Relaxed structures from a DFT study of these cases:
- the sublimation BiI3(s) → BiI3(g); layered structure, 2 formula units per primitive cell
- the sublimation 2 BiI3(s) → Bi2I6(g); layered structure, 2 formula units per primitive cell
- gaseous BiI3 in the saturated vapor over solid BiI3; layered structure, 2 formula units per primitive cell
- gaseous Bi2I6 in the saturated vapor over solid BiI3; layered structure, 2 formula units per primitive cell
- gaseous Bi2I6, the dimer of BiI3; 2 formula units per primitive cell

They can include metastable forms, forms that only their symmetry keeps from distorting, and reference structures, such as a clean host or a free molecule. Many lattices were held, and may come from another functional.

The crystal (BiI3), relaxed in rev-vdW-DF2 with the lattice free:
{"group": "R-3", "cell": {"a": 7.592, "c": 20.908}, "sites": [["Bi", "6c", 0, 0, 0.1667], ["I", "18f", 0.0015, 0.3363, 0.4133]]}

A free molecule (1 Bi and 3 I atoms), relaxed in rev-vdW-DF2:
4
pbc="F F F"
I 1.29 1.977 -0.922
I 0.987 -1.279 1.953
I -1.618 -1.204 -1.534
Bi -0.659 0.506 0.504

A free molecule (2 Bi and 6 I atoms), relaxed in rev-vdW-DF2:
8
pbc="F F F"
I -3.16 0.909 -2.539
I -1.401 -3.084 -2.404
I 2.185 -1.371 0.138
I 3.632 1.697 2.897
I -1.948 -0.813 1.32
I 0.463 2.541 0.005
Bi -0.946 -0.464 -1.398
Bi 1.176 0.585 1.981
